Relaxed structures from a DFT study of the fcc Cu(001) / 7 C atoms per nm² / fcc Cu(001) junction

They can include metastable forms and reference structures, such as a clean host or a free molecule. Learned potentials proposed many of the starting structures, and made any amorphous part.

The stack (C4Cu123), relaxed in r2SCAN under constraints:
127
Lattice="7.5851 0 0 0 7.5851 0 0 0 37" pbc="T T F"
Cu 1.264 1.264 6.5
Cu 3.793 1.264 6.5
Cu 6.321 1.264 6.5
Cu 1.264 3.793 6.5
Cu 3.793 3.793 6.5
Cu 6.321 3.793 6.5
Cu 1.264 6.321 6.5
Cu 3.793 6.321 6.5
Cu 6.321 6.321 6.5
Cu 0 0 8.288
Cu 2.528 0 8.288
Cu 5.057 0 8.288
Cu 0 2.528 8.288
Cu 2.528 2.528 8.288
Cu 5.057 2.528 8.288
Cu 0 5.057 8.288
Cu 2.528 5.057 8.288
Cu 5.057 5.057 8.288
Cu 1.264 1.264 10.076
Cu 3.793 1.264 10.076
Cu 6.321 1.264 10.076
Cu 1.264 3.793 10.076
Cu 3.793 3.793 10.076
Cu 6.321 3.793 10.076
Cu 1.264 6.321 10.076
Cu 3.793 6.321 10.076
Cu 6.321 6.321 10.076
Cu 0 0 11.852
Cu 2.535 0.005 11.861
Cu 0.005 2.535 11.861
Cu 2.533 2.533 11.873
Cu 5.048 2.535 11.882
Cu 2.535 5.049 11.882
Cu 7.582 5.048 11.867
Cu 5.053 5.053 11.869
Cu 5.048 7.582 11.867
Cu 6.332 1.256 13.595
Cu 1.255 6.332 13.595
Cu 6.315 6.315 13.646
Cu 1.269 1.269 13.651
Cu 3.781 1.258 13.68
Cu 1.258 3.782 13.68
Cu 3.797 3.797 13.69
Cu 6.329 3.795 13.672
Cu 3.796 6.328 13.673
Cu 0.006 0.006 15.457
Cu 2.499 0.026 15.49
Cu 5.06 0.004 15.47
Cu 0.027 2.498 15.491
Cu 2.531 2.531 15.481
Cu 5.083 2.501 15.455
Cu 0.003 5.06 15.471
Cu 2.5 5.083 15.455
Cu 5.052 5.052 15.47
C 6.375 1.246 16.573
C 1.246 6.375 16.572
Cu 3.781 1.286 17.249
Cu 1.286 3.78 17.249
Cu 3.789 3.79 17.247
Cu 6.324 3.771 17.249
Cu 3.77 6.323 17.249
Cu 6.306 6.307 17.25
C 6.375 1.251 17.925
C 1.25 6.374 17.924
Cu 0.007 0.006 19.041
Cu 2.499 0.027 19.008
Cu 5.061 0.004 19.029
Cu 0.026 2.5 19.009
Cu 2.533 2.533 19.016
Cu 5.083 2.501 19.044
Cu 0.004 5.061 19.029
Cu 2.501 5.083 19.044
Cu 5.051 5.051 19.027
Cu 1.269 1.27 20.847
Cu 3.782 1.259 20.818
Cu 1.259 3.782 20.819
Cu 3.798 3.798 20.807
Cu 6.328 3.795 20.826
Cu 3.795 6.329 20.825
Cu 6.331 1.257 20.902
Cu 1.258 6.332 20.902
Cu 6.316 6.315 20.851
Cu 0.001 0.001 22.644
Cu 2.536 0.006 22.635
Cu 0.005 2.536 22.635
Cu 2.534 2.533 22.622
Cu 5.048 2.536 22.613
Cu 2.536 5.049 22.613
Cu 7.582 5.048 22.628
Cu 5.053 5.054 22.626
Cu 5.048 7.582 22.628
Cu 1.267 1.267 24.416
Cu 3.795 1.268 24.415
Cu 6.317 1.268 24.414
Cu 1.268 3.796 24.415
Cu 3.793 3.793 24.416
Cu 6.319 3.791 24.415
Cu 1.267 6.316 24.414
Cu 3.791 6.319 24.415
Cu 6.319 6.32 24.414
Cu 0 0.001 26.207
Cu 2.529 0.001 26.207
Cu 5.057 0.001 26.207
Cu 0 2.529 26.207
Cu 2.529 2.529 26.207
Cu 5.057 2.529 26.207
Cu 0 5.057 26.207
Cu 2.529 5.057 26.207
Cu 5.057 5.057 26.207
Cu 1.265 1.265 27.995
Cu 3.793 1.265 27.995
Cu 6.321 1.265 27.995
Cu 1.265 3.793 27.995
Cu 3.793 3.793 27.995
Cu 6.321 3.793 27.995
Cu 1.265 6.321 27.995
Cu 3.793 6.321 27.995
Cu 6.321 6.321 27.995
Cu 0 0.001 29.782
Cu 2.529 0.001 29.782
Cu 5.057 0.001 29.782
Cu 0 2.529 29.782
Cu 2.529 2.529 29.782
Cu 5.057 2.529 29.782
Cu 0 5.057 29.782
Cu 2.529 5.057 29.782
Cu 5.057 5.057 29.782

The stack (C4Cu123), relaxed in r2SCAN under constraints:
127
Lattice="7.5851 0 0 0 7.5851 0 0 0 37" pbc="T T F"
Cu 1.264 1.264 6.5
Cu 3.793 1.264 6.5
Cu 6.321 1.264 6.5
Cu 1.264 3.793 6.5
Cu 3.793 3.793 6.5
Cu 6.321 3.793 6.5
Cu 1.264 6.321 6.5
Cu 3.793 6.321 6.5
Cu 6.321 6.321 6.5
Cu 0 0 8.288
Cu 2.528 0 8.288
Cu 5.057 0 8.288
Cu 0 2.528 8.288
Cu 2.528 2.528 8.288
Cu 5.057 2.528 8.288
Cu 0 5.057 8.288
Cu 2.528 5.057 8.288
Cu 5.057 5.057 8.288
Cu 1.264 1.264 10.076
Cu 3.793 1.264 10.076
Cu 6.321 1.264 10.076
Cu 1.264 3.793 10.076
Cu 3.793 3.793 10.076
Cu 6.321 3.793 10.076
Cu 1.264 6.321 10.076
Cu 3.793 6.321 10.076
Cu 6.321 6.321 10.076
Cu 2.531 0.004 11.878
Cu 5.057 0.002 11.882
Cu 7.584 0.003 11.875
Cu 2.528 2.521 11.857
Cu 5.059 2.525 11.867
Cu 7.582 2.523 11.867
Cu 2.53 5.061 11.856
Cu 5.06 5.06 11.866
Cu 7.58 5.056 11.865
Cu 1.265 3.782 13.628
Cu 3.788 3.795 13.631
Cu 1.266 6.322 13.643
Cu 1.267 1.269 13.681
Cu 3.788 1.275 13.67
Cu 6.33 1.27 13.674
Cu 6.319 3.784 13.662
Cu 3.796 6.32 13.667
Cu 6.315 6.315 13.666
Cu 5.061 0.02 15.448
Cu 5.058 2.529 15.449
Cu 2.508 5.08 15.399
Cu 7.575 5.05 15.416
Cu 0.014 7.554 15.448
Cu 0.009 2.511 15.503
Cu 2.533 2.528 15.45
Cu 5.05 5.055 15.475
Cu 2.537 7.584 15.482
C 1.883 4.065 17.151
Cu 1.218 1.16 17.271
Cu 6.272 1.192 17.258
Cu 3.754 1.326 17.266
Cu 6.326 3.778 17.256
C 4.404 4.275 17.288
Cu 1.36 6.165 17.274
Cu 3.878 6.34 17.254
Cu 6.413 6.343 17.254
C 0.677 3.359 17.362
C 3.207 3.513 17.359
Cu 0.033 2.46 19.043
Cu 0.088 4.971 19.039
Cu 5.061 5.046 19.044
Cu 2.562 7.504 19.035
Cu 2.559 2.497 19.087
Cu 5.068 2.514 19.071
Cu 0.047 7.488 19.056
Cu 5.075 7.575 19.056
Cu 1.296 1.207 20.819
Cu 3.813 1.226 20.834
Cu 6.353 1.223 20.819
Cu 6.354 3.753 20.825
Cu 1.321 6.236 20.804
Cu 3.818 6.269 20.812
Cu 6.358 6.259 20.808
Cu 1.306 3.739 20.866
Cu 3.81 3.767 20.858
Cu 0.025 2.47 22.618
Cu 2.558 2.475 22.623
Cu 5.092 2.479 22.617
Cu 0.035 5.011 22.614
Cu 2.563 5.015 22.619
Cu 5.091 5.017 22.609
Cu 0.031 7.532 22.6
Cu 2.558 7.529 22.601
Cu 5.094 7.539 22.605
Cu 1.295 1.209 24.397
Cu 3.825 1.212 24.396
Cu 6.353 1.212 24.402
Cu 1.295 3.742 24.402
Cu 3.826 3.745 24.401
Cu 6.353 3.745 24.395
Cu 1.296 6.274 24.402
Cu 3.827 6.274 24.402
Cu 6.354 6.274 24.397
Cu 0.033 2.479 26.193
Cu 2.561 2.479 26.193
Cu 5.089 2.479 26.193
Cu 0.033 5.007 26.193
Cu 2.561 5.007 26.193
Cu 5.089 5.007 26.193
Cu 0.033 7.535 26.193
Cu 2.561 7.535 26.193
Cu 5.089 7.535 26.193
Cu 1.297 1.215 27.981
Cu 3.825 1.215 27.981
Cu 6.353 1.215 27.981
Cu 1.297 3.743 27.981
Cu 3.825 3.743 27.981
Cu 6.353 3.743 27.981
Cu 1.297 6.271 27.981
Cu 3.825 6.271 27.981
Cu 6.353 6.271 27.981
Cu 0.033 2.479 29.769
Cu 2.561 2.479 29.769
Cu 5.089 2.479 29.769
Cu 0.033 5.007 29.769
Cu 2.561 5.007 29.769
Cu 5.089 5.007 29.769
Cu 0.033 7.535 29.769
Cu 2.561 7.535 29.769
Cu 5.089 7.535 29.769

The stack (C4Cu123), relaxed in r2SCAN under constraints:
127
Lattice="7.5851 0 0 0 7.5851 0 0 0 37" pbc="T T F"
Cu 1.264 1.264 6.5
Cu 3.793 1.264 6.5
Cu 6.321 1.264 6.5
Cu 1.264 3.793 6.5
Cu 3.793 3.793 6.5
Cu 6.321 3.793 6.5
Cu 1.264 6.321 6.5
Cu 3.793 6.321 6.5
Cu 6.321 6.321 6.5
Cu 0 0 8.288
Cu 2.528 0 8.288
Cu 5.057 0 8.288
Cu 0 2.528 8.288
Cu 2.528 2.528 8.288
Cu 5.057 2.528 8.288
Cu 0 5.057 8.288
Cu 2.528 5.057 8.288
Cu 5.057 5.057 8.288
Cu 1.264 1.264 10.076
Cu 3.793 1.264 10.076
Cu 6.321 1.264 10.076
Cu 1.264 3.793 10.076
Cu 3.793 3.793 10.076
Cu 6.321 3.793 10.076
Cu 1.264 6.321 10.076
Cu 3.793 6.321 10.076
Cu 6.321 6.321 10.076
Cu 2.533 0.002 11.861
Cu 0.006 2.535 11.869
Cu 2.526 2.535 11.874
Cu 5.051 2.533 11.872
Cu 2.533 5.058 11.883
Cu 5.053 5.055 11.881
Cu 7.581 5.054 11.857
Cu 0.005 7.581 11.858
Cu 5.052 7.574 11.863
Cu 6.329 1.25 13.589
Cu 1.255 6.335 13.638
Cu 1.272 1.265 13.66
Cu 3.789 1.257 13.664
Cu 1.239 3.807 13.669
Cu 3.796 3.786 13.674
Cu 6.323 3.791 13.675
Cu 3.799 6.338 13.684
Cu 6.331 6.306 13.661
Cu 2.527 2.567 15.441
Cu 2.524 5.076 15.423
Cu 0.008 0.016 15.468
Cu 2.559 0.043 15.475
Cu 5.037 2.471 15.453
Cu 7.577 2.502 15.472
Cu 5.032 5.029 15.477
Cu 7.576 5.062 15.483
Cu 5.083 7.574 15.475
C 6.283 1.253 16.566
Cu 1.377 1.33 17.247
Cu 3.76 3.747 17.244
Cu 6.254 3.696 17.245
Cu 1.27 3.858 17.245
C 0.785 5.935 17.233
Cu 3.756 6.318 17.247
Cu 6.309 6.27 17.248
C 1.761 6.901 17.238
C 6.278 1.255 17.924
Cu 0.002 0.021 19.032
Cu 2.551 0.035 19.015
Cu 5.039 2.473 19.041
Cu 7.578 2.506 19.021
Cu 2.527 2.566 19.049
Cu 5.032 5.029 19.014
Cu 7.581 5.066 19.006
Cu 5.08 7.574 19.017
Cu 2.529 5.069 19.072
Cu 1.272 1.266 20.831
Cu 3.787 1.255 20.826
Cu 1.24 3.806 20.823
Cu 3.798 3.783 20.819
Cu 6.323 3.793 20.816
Cu 1.256 6.334 20.849
Cu 3.798 6.337 20.807
Cu 6.33 6.306 20.829
Cu 6.325 1.252 20.902
Cu 2.532 0.001 22.628
Cu 0.005 2.536 22.62
Cu 2.526 2.534 22.614
Cu 5.051 2.532 22.618
Cu 2.532 5.057 22.606
Cu 5.054 5.056 22.608
Cu 7.581 5.054 22.633
Cu 0.004 7.58 22.631
Cu 5.051 7.574 22.626
Cu 1.265 1.266 24.407
Cu 3.792 1.266 24.408
Cu 6.32 1.266 24.408
Cu 1.267 3.795 24.409
Cu 3.791 3.794 24.406
Cu 6.317 3.79 24.408
Cu 1.267 6.319 24.408
Cu 3.791 6.316 24.409
Cu 6.318 6.319 24.41
Cu -0.001 0 26.2
Cu 2.528 0 26.2
Cu 5.056 0 26.2
Cu -0.001 2.528 26.2
Cu 2.528 2.528 26.2
Cu 5.056 2.528 26.2
Cu -0.001 5.057 26.2
Cu 2.528 5.057 26.2
Cu 5.056 5.057 26.2
Cu 1.264 1.264 27.988
Cu 3.792 1.264 27.988
Cu 6.32 1.264 27.988
Cu 1.264 3.792 27.988
Cu 3.792 3.792 27.988
Cu 6.32 3.792 27.988
Cu 1.264 6.321 27.988
Cu 3.792 6.321 27.988
Cu 6.32 6.321 27.988
Cu -0.001 0 29.776
Cu 2.528 0 29.776
Cu 5.056 0 29.776
Cu -0.001 2.528 29.776
Cu 2.528 2.528 29.776
Cu 5.056 2.528 29.776
Cu -0.001 5.057 29.776
Cu 2.528 5.057 29.776
Cu 5.056 5.057 29.776

The stack (C4Cu122), relaxed in r2SCAN under constraints:
126
Lattice="7.5851 0 0 0 7.5851 0 0 0 37" pbc="T T F"
Cu 1.264 1.264 6.5
Cu 3.793 1.264 6.5
Cu 6.321 1.264 6.5
Cu 1.264 3.793 6.5
Cu 3.793 3.793 6.5
Cu 6.321 3.793 6.5
Cu 1.264 6.321 6.5
Cu 3.793 6.321 6.5
Cu 6.321 6.321 6.5
Cu 0 0 8.288
Cu 2.528 0 8.288
Cu 5.057 0 8.288
Cu 0 2.528 8.288
Cu 2.528 2.528 8.288
Cu 5.057 2.528 8.288
Cu 0 5.057 8.288
Cu 2.528 5.057 8.288
Cu 5.057 5.057 8.288
Cu 1.264 1.264 10.076
Cu 3.793 1.264 10.076
Cu 6.321 1.264 10.076
Cu 1.264 3.793 10.076
Cu 3.793 3.793 10.076
Cu 6.321 3.793 10.076
Cu 1.264 6.321 10.076
Cu 3.793 6.321 10.076
Cu 6.321 6.321 10.076
Cu 5.06 0.002 11.864
Cu 0.003 2.53 11.865
Cu 2.524 2.531 11.876
Cu 5.06 2.527 11.864
Cu 0.003 5.057 11.871
Cu 2.521 5.057 11.87
Cu 5.058 5.057 11.872
Cu 0.003 7.583 11.865
Cu 2.524 7.582 11.876
Cu 3.796 1.264 13.644
Cu 3.79 3.795 13.647
Cu 3.79 6.318 13.647
Cu 1.258 1.264 13.659
Cu 6.337 1.264 13.655
Cu 1.253 3.798 13.679
Cu 6.328 3.79 13.651
Cu 1.253 6.316 13.679
Cu 6.328 6.323 13.651
Cu 2.544 0.025 15.435
Cu 5.077 0.011 15.404
Cu 2.543 2.503 15.435
Cu 5.077 2.518 15.404
Cu 2.529 5.057 15.424
Cu 5.074 5.057 15.439
Cu 7.57 0.018 15.473
Cu 7.57 2.511 15.473
Cu 7.523 5.057 15.494
Cu 1.298 1.264 17.213
Cu 1.255 3.794 17.184
Cu 3.787 3.809 17.155
Cu 1.255 6.319 17.184
Cu 3.787 6.305 17.155
Cu 4.009 1.264 17.304
Cu 6.28 3.744 17.296
Cu 6.28 6.369 17.296
C 4.565 2.838 18.673
C 4.564 7.275 18.675
Cu 0.106 2.54 18.981
Cu 2.596 2.544 18.983
Cu 0.104 5.057 18.994
Cu 2.557 5.057 18.973
Cu 0.106 7.573 18.981
Cu 2.596 7.569 18.983
C 5.749 2.855 19.259
C 5.749 7.259 19.258
Cu 6.344 1.264 20.674
Cu 3.976 3.793 20.687
Cu 3.976 6.32 20.687
Cu 1.356 1.264 20.77
Cu 3.847 1.264 20.793
Cu 1.422 3.803 20.799
Cu 6.478 3.812 20.819
Cu 1.422 6.31 20.799
Cu 6.477 6.301 20.819
Cu 2.728 5.057 22.521
Cu 0.124 0.019 22.566
Cu 5.177 0.011 22.574
Cu 0.124 2.509 22.566
Cu 2.66 2.533 22.556
Cu 5.177 2.517 22.574
Cu 0.144 5.057 22.568
Cu 5.191 5.057 22.557
Cu 2.66 7.581 22.556
Cu 1.409 3.798 24.334
Cu 1.409 6.315 24.334
Cu 1.398 1.264 24.356
Cu 3.918 1.264 24.358
Cu 6.453 1.264 24.361
Cu 3.93 3.793 24.356
Cu 6.458 3.792 24.351
Cu 3.93 6.32 24.356
Cu 6.458 6.321 24.351
Cu 0.136 0 26.143
Cu 2.665 0 26.143
Cu 5.193 0 26.143
Cu 0.136 2.528 26.143
Cu 2.665 2.528 26.143
Cu 5.193 2.528 26.143
Cu 0.136 5.057 26.143
Cu 2.665 5.057 26.143
Cu 5.193 5.057 26.143
Cu 1.4 1.264 27.931
Cu 3.929 1.264 27.931
Cu 6.457 1.264 27.931
Cu 1.4 3.792 27.931
Cu 3.929 3.792 27.931
Cu 6.457 3.792 27.931
Cu 1.4 6.321 27.931
Cu 3.929 6.321 27.931
Cu 6.457 6.321 27.931
Cu 0.136 0 29.719
Cu 2.665 0 29.719
Cu 5.193 0 29.719
Cu 0.136 2.528 29.719
Cu 2.665 2.528 29.719
Cu 5.193 2.528 29.719
Cu 0.136 5.057 29.719
Cu 2.665 5.057 29.719
Cu 5.193 5.057 29.719

The stack (C4Cu125), relaxed in r2SCAN under constraints:
129
Lattice="7.5851 0 0 0 7.5851 0 0 0 37" pbc="T T F"
Cu 1.264 1.264 6.5
Cu 3.793 1.264 6.5
Cu 6.321 1.264 6.5
Cu 1.264 3.793 6.5
Cu 3.793 3.793 6.5
Cu 6.321 3.793 6.5
Cu 1.264 6.321 6.5
Cu 3.793 6.321 6.5
Cu 6.321 6.321 6.5
Cu 0 0 8.288
Cu 2.528 0 8.288
Cu 5.057 0 8.288
Cu 0 2.528 8.288
Cu 2.528 2.528 8.288
Cu 5.057 2.528 8.288
Cu 0 5.057 8.288
Cu 2.528 5.057 8.288
Cu 5.057 5.057 8.288
Cu 1.264 1.264 10.076
Cu 3.793 1.264 10.076
Cu 6.321 1.264 10.076
Cu 1.264 3.793 10.076
Cu 3.793 3.793 10.076
Cu 6.321 3.793 10.076
Cu 1.264 6.321 10.076
Cu 3.793 6.321 10.076
Cu 6.321 6.321 10.076
Cu 2.51 0.01 11.864
Cu 7.584 0.006 11.87
Cu 0.009 2.539 11.881
Cu 2.526 2.543 11.863
Cu 5.061 2.527 11.869
Cu 5.067 5.038 11.864
Cu 0.014 5.055 11.863
Cu 2.522 5.05 11.854
Cu 5.046 7.573 11.883
Cu 3.739 1.289 13.635
Cu 6.323 1.267 13.632
Cu 3.732 6.259 13.602
Cu 6.346 6.268 13.634
Cu 1.254 1.309 13.692
Cu 1.309 3.839 13.687
Cu 3.831 3.781 13.685
Cu 6.364 3.782 13.691
Cu 1.255 6.36 13.685
Cu 4.923 7.45 15.203
Cu 7.552 0.011 15.485
Cu 2.443 0.067 15.523
Cu 5.069 2.493 15.488
Cu 2.586 2.614 15.538
Cu 0.129 2.659 15.503
Cu 5.122 4.97 15.522
Cu 0.084 5.116 15.537
Cu 2.585 5.115 15.51
C 5.887 0.819 16.547
C 6.817 1.757 17.035
C 5.096 0.043 17.368
Cu 1.273 1.427 17.433
Cu 3.647 1.365 17.431
Cu 3.909 3.845 17.428
Cu 6.479 3.803 17.433
Cu 1.458 3.99 17.447
Cu 6.421 6.177 17.428
Cu 3.758 6.289 17.356
Cu 1.315 6.441 17.427
C 6.907 1.86 18.425
Cu 2.612 0.125 19.312
Cu 5.197 0.144 19.322
Cu 2.784 2.677 19.336
Cu 5.18 5.145 19.312
Cu 2.653 5.184 19.315
Cu 0.146 5.32 19.336
Cu 0.133 0.246 19.365
Cu 5.294 2.664 19.364
Cu 0.381 2.915 19.528
Cu 3.987 1.408 21.141
Cu 3.997 3.949 21.15
Cu 3.94 6.471 21.12
Cu 6.463 6.519 21.141
Cu 1.492 1.458 21.197
Cu 6.504 1.453 21.214
Cu 1.512 4.045 21.24
Cu 6.509 4.025 21.197
Cu 1.419 6.53 21.151
Cu 0.199 2.732 22.946
Cu 0.184 0.194 22.957
Cu 2.719 0.179 22.959
Cu 5.23 0.176 22.953
Cu 2.742 2.714 22.967
Cu 5.246 2.717 22.957
Cu 0.182 5.276 22.966
Cu 2.732 5.264 22.979
Cu 5.232 5.251 22.958
Cu 1.454 1.461 24.744
Cu 3.985 1.452 24.748
Cu 6.512 1.46 24.741
Cu 1.455 3.987 24.742
Cu 6.514 3.987 24.744
Cu 6.505 6.517 24.748
Cu 3.987 3.984 24.754
Cu 1.451 6.519 24.755
Cu 3.984 6.515 24.759
Cu 0.191 0.194 26.541
Cu 2.719 0.194 26.541
Cu 5.247 0.194 26.541
Cu 0.191 2.723 26.541
Cu 2.719 2.723 26.541
Cu 5.247 2.723 26.541
Cu 0.191 5.251 26.541
Cu 2.719 5.251 26.541
Cu 5.247 5.251 26.541
Cu 1.455 1.459 28.329
Cu 3.983 1.459 28.329
Cu 6.511 1.459 28.329
Cu 1.455 3.987 28.329
Cu 3.983 3.987 28.329
Cu 6.511 3.987 28.329
Cu 1.455 6.515 28.329
Cu 3.983 6.515 28.329
Cu 6.511 6.515 28.329
Cu 0.191 0.194 30.117
Cu 2.719 0.194 30.117
Cu 5.247 0.194 30.117
Cu 0.191 2.723 30.117
Cu 2.719 2.723 30.117
Cu 5.247 2.723 30.117
Cu 0.191 5.251 30.117
Cu 2.719 5.251 30.117
Cu 5.247 5.251 30.117

The stack (C4Cu126), relaxed in r2SCAN under constraints:
130
Lattice="7.5851 0 0 0 7.5851 0 0 0 37" pbc="T T F"
Cu 1.264 1.264 6.5
Cu 3.793 1.264 6.5
Cu 6.321 1.264 6.5
Cu 1.264 3.793 6.5
Cu 3.793 3.793 6.5
Cu 6.321 3.793 6.5
Cu 1.264 6.321 6.5
Cu 3.793 6.321 6.5
Cu 6.321 6.321 6.5
Cu 0 0 8.288
Cu 2.528 0 8.288
Cu 5.057 0 8.288
Cu 0 2.528 8.288
Cu 2.528 2.528 8.288
Cu 5.057 2.528 8.288
Cu 0 5.057 8.288
Cu 2.528 5.057 8.288
Cu 5.057 5.057 8.288
Cu 1.264 1.264 10.076
Cu 3.793 1.264 10.076
Cu 6.321 1.264 10.076
Cu 1.264 3.793 10.076
Cu 3.793 3.793 10.076
Cu 6.321 3.793 10.076
Cu 1.264 6.321 10.076
Cu 3.793 6.321 10.076
Cu 6.321 6.321 10.076
Cu 2.533 0 11.856
Cu 5.059 0 11.865
Cu 7.582 0 11.869
Cu 2.535 2.529 11.857
Cu 5.059 2.528 11.869
Cu 7.582 2.529 11.882
Cu 2.535 5.056 11.857
Cu 5.059 5.057 11.869
Cu 7.582 5.056 11.882
Cu 1.293 1.261 13.638
Cu 1.295 3.792 13.643
Cu 1.293 6.324 13.638
Cu 3.788 1.258 13.656
Cu 6.303 1.259 13.664
Cu 3.79 3.792 13.658
Cu 6.303 3.792 13.668
Cu 3.788 6.326 13.656
Cu 6.303 6.326 13.664
Cu 0.034 0 15.37
Cu 0.032 2.528 15.377
Cu 0.032 5.057 15.377
Cu 2.55 0 15.504
Cu 5.008 0 15.491
Cu 2.543 2.519 15.473
Cu 5.021 2.519 15.456
Cu 2.543 5.065 15.473
Cu 5.021 5.065 15.456
Cu 6.39 1.262 17.106
Cu 6.386 3.792 17.098
Cu 6.39 6.322 17.106
Cu 1.224 1.259 17.22
Cu 1.245 3.792 17.218
Cu 1.224 6.326 17.22
Cu 3.777 3.792 17.289
Cu 3.765 1.288 17.392
Cu 3.765 6.295 17.392
Cu 5.388 2.598 18.901
Cu 5.388 4.987 18.901
Cu 5.382 7.584 18.886
Cu 2.18 2.565 19.154
Cu 2.179 5.018 19.154
Cu 2.279 7.584 19.166
Cu 7.563 1.249 19.412
Cu 7.552 3.79 19.412
Cu 7.563 6.332 19.412
C 3.722 1.465 19.569
C 3.72 6.117 19.573
C 4.732 1.417 20.469
C 4.731 6.163 20.472
Cu 6.073 2.554 21.341
Cu 6.072 5.024 21.34
Cu 5.969 7.582 21.317
Cu 0.949 2.535 21.391
Cu 0.948 5.043 21.391
Cu 0.891 7.582 21.405
Cu 3.401 2.583 21.49
Cu 3.401 4.991 21.488
Cu 3.374 7.581 21.522
Cu 2.152 1.255 23.249
Cu 4.721 1.269 23.246
Cu 7.238 1.256 23.2
Cu 2.18 3.788 23.239
Cu 4.745 3.788 23.233
Cu 7.241 3.789 23.195
Cu 2.152 6.321 23.248
Cu 4.721 6.307 23.246
Cu 7.238 6.321 23.2
Cu 0.912 2.528 25.015
Cu 3.45 2.524 25.022
Cu 5.985 2.525 25.018
Cu 0.912 5.049 25.014
Cu 3.45 5.052 25.022
Cu 5.985 5.052 25.018
Cu 0.906 7.581 25.035
Cu 3.449 7.581 25.012
Cu 5.982 7.581 25.003
Cu 2.185 1.26 26.809
Cu 4.713 1.26 26.809
Cu 7.242 1.26 26.809
Cu 2.185 3.788 26.809
Cu 4.713 3.788 26.809
Cu 7.242 3.788 26.809
Cu 2.185 6.316 26.809
Cu 4.713 6.316 26.809
Cu 7.242 6.316 26.809
Cu 0.921 2.524 28.597
Cu 3.449 2.524 28.597
Cu 5.977 2.524 28.597
Cu 0.921 5.052 28.597
Cu 3.449 5.052 28.597
Cu 5.977 5.052 28.597
Cu 0.921 7.581 28.597
Cu 3.449 7.581 28.597
Cu 5.977 7.581 28.597
Cu 2.185 1.26 30.385
Cu 4.713 1.26 30.385
Cu 7.242 1.26 30.385
Cu 2.185 3.788 30.385
Cu 4.713 3.788 30.385
Cu 7.242 3.788 30.385
Cu 2.185 6.316 30.385
Cu 4.713 6.316 30.385
Cu 7.242 6.316 30.385

One of the parted halves (C4Cu70), relaxed in r2SCAN with the first 27 atoms held:
74
Lattice="7.5851 0 0 0 7.5851 0 0 0 37" pbc="T T F"
Cu 1.264 1.264 6.5
Cu 3.793 1.264 6.5
Cu 6.321 1.264 6.5
Cu 1.264 3.793 6.5
Cu 3.793 3.793 6.5
Cu 6.321 3.793 6.5
Cu 1.264 6.321 6.5
Cu 3.793 6.321 6.5
Cu 6.321 6.321 6.5
Cu 0 0 8.288
Cu 2.528 0 8.288
Cu 5.057 0 8.288
Cu 0 2.528 8.288
Cu 2.528 2.528 8.288
Cu 5.057 2.528 8.288
Cu 0 5.057 8.288
Cu 2.528 5.057 8.288
Cu 5.057 5.057 8.288
Cu 1.264 1.264 10.076
Cu 3.793 1.264 10.076
Cu 6.321 1.264 10.076
Cu 1.264 3.793 10.076
Cu 3.793 3.793 10.076
Cu 6.321 3.793 10.076
Cu 1.264 6.321 10.076
Cu 3.793 6.321 10.076
Cu 6.321 6.321 10.076
Cu 2.527 0 11.866
Cu 5.058 0.002 11.873
Cu 2.531 2.527 11.866
Cu 5.057 2.53 11.87
Cu 7.584 2.528 11.868
Cu 0 5.056 11.866
Cu 2.528 5.056 11.871
Cu 5.058 5.054 11.867
Cu 0 7.584 11.868
Cu 3.79 6.319 13.648
Cu 1.265 1.267 13.651
Cu 3.792 1.264 13.662
Cu 6.322 1.267 13.665
Cu 1.268 3.791 13.657
Cu 3.785 3.792 13.662
Cu 6.325 3.792 13.66
Cu 1.267 6.313 13.663
Cu 6.324 6.319 13.655
Cu 5.047 2.536 15.442
Cu 5.048 5.069 15.426
Cu 0.003 7.58 15.433
Cu 2.535 7.574 15.43
Cu 0.01 2.534 15.461
Cu 2.528 2.525 15.46
Cu 0.007 5.053 15.453
Cu 2.534 5.056 15.48
Cu 5.052 7.571 15.453
Cu 1.277 1.249 17.2
Cu 3.788 1.276 17.241
Cu 6.323 1.276 17.176
Cu 6.312 3.802 17.198
Cu 6.343 6.331 17.24
Cu 1.271 3.761 17.25
Cu 3.779 3.761 17.258
Cu 1.251 6.317 17.258
Cu 3.796 6.328 17.264
Cu 5.056 5.064 18.9
Cu 2.537 7.563 18.911
Cu 0.024 0.012 18.999
Cu 5.059 2.553 18.959
Cu 7.543 5.073 19.008
Cu 2.585 5.042 19.061
Cu 5.043 7.563 19.069
C 1.351 3.914 19.907
C 6.231 1.193 19.959
C 0.484 3.025 20.148
C 7.182 2.024 20.162
